Relaxed structures: I41/a ZrGeO4(001) on Fm-3m RbBr(100)

1 cell of ZrGeO4(001) on 1 of RbBr(100), with [010] along [011]; the film is strained by −0.4% and −0.4% in the plane and +0.5% along its normal. The learned potential PET-MAD placed the film on the substrate, for up to three pairs of terminations. DFT then relaxed up to 6 Å on each side of the interface, with the rest of the substrate held and the rest of the film rigid, and the same atoms of each slab alone.

The interface (6 Br, 7 Ge, 28 O, 6 Rb and 7 Zr atoms), relaxed in r2SCAN+rVV10:
54
Lattice="4.8483 0 0 0 4.8483 0 0 0 50.4" pbc="T T F"
Rb 2.424 2.425 6.523
Br 4.847 4.847 6.522
Rb 0.011 0.009 9.937
Br 2.419 2.424 9.945
Br 0 0 13.377
Rb 2.424 2.424 13.377
Rb 0 0 16.805
Br 2.424 2.424 16.805
Br 4.808 4.837 20.223
Rb 2.383 2.413 20.255
Rb 4.752 4.83 23.615
Br 2.312 2.414 23.725
O 1.133 0.851 26.199
O 4.027 3.308 26.206
Ge 0.151 4.51 27.043
Zr 2.563 2.1 27.066
O 3.715 0.57 27.881
O 1.426 3.618 27.906
O 1.442 1.239 28.865
O 3.699 2.95 28.868
Ge 0.148 2.096 29.709
Zr 2.571 4.52 29.715
O 4.161 0.801 30.576
O 0.983 3.389 30.581
O 1.748 0.797 31.496
O 3.395 3.395 31.498
Ge 2.571 2.095 32.367
Zr 0.148 4.518 32.367
O 3.868 1.269 33.239
O 1.268 2.914 33.238
O 1.27 0.49 34.148
O 3.866 3.692 34.144
Zr 0.146 2.095 35.018
Ge 2.571 4.518 35.019
O 3.395 0.97 35.888
O 1.748 3.22 35.89
O 0.971 0.97 36.799
O 4.172 3.221 36.797
Zr 2.572 2.094 37.668
Ge 0.147 4.519 37.668
O 3.692 0.49 38.539
O 1.444 3.693 38.54
O 1.446 1.257 39.461
O 3.693 2.926 39.462
Ge 0.146 2.092 40.321
Zr 2.569 4.517 40.325
O 4.153 0.78 41.148
O 0.985 3.407 41.147
O 1.687 0.854 42.175
O 3.451 3.333 42.176
Zr 0.145 4.516 42.893
Ge 2.569 2.093 43.12
O 3.8 1.052 43.86
O 1.338 3.135 43.86

The strained slab of I41/a ZrGeO4(001) alone (7 Ge, 28 O and 7 Zr atoms), relaxed in r2SCAN+rVV10:
42
Lattice="4.8483 0 0 0 4.8483 0 0 0 30.72" pbc="T T F"
O 1.182 0.899 6.517
O 3.953 3.285 6.518
Ge 0.143 4.516 7.257
Zr 2.567 2.092 7.475
O 3.755 0.55 8.204
O 1.379 3.634 8.204
O 1.458 1.252 9.226
O 3.676 2.933 9.227
Ge 0.143 2.092 10.052
Zr 2.567 4.517 10.052
O 4.157 0.794 10.915
O 0.978 3.39 10.915
O 1.743 0.794 11.837
O 3.39 3.392 11.84
Ge 2.566 2.092 12.709
Zr 0.143 4.516 12.709
O 3.863 1.266 13.581
O 1.264 2.911 13.579
O 1.266 0.487 14.489
O 3.861 3.689 14.486
Zr 0.141 2.092 15.36
Ge 2.567 4.515 15.36
O 3.39 0.967 16.23
O 1.743 3.217 16.231
O 0.966 0.968 17.14
O 4.167 3.218 17.138
Zr 2.567 2.091 18.01
Ge 0.142 4.517 18.01
O 3.688 0.487 18.88
O 1.439 3.691 18.882
O 1.441 1.254 19.803
O 3.688 2.923 19.803
Ge 0.141 2.089 20.663
Zr 2.564 4.514 20.667
O 4.148 0.777 21.49
O 0.98 3.405 21.488
O 1.682 0.852 22.516
O 3.446 3.33 22.518
Zr 0.14 4.513 23.235
Ge 2.564 2.09 23.462
O 3.795 1.049 24.202
O 1.333 3.132 24.201
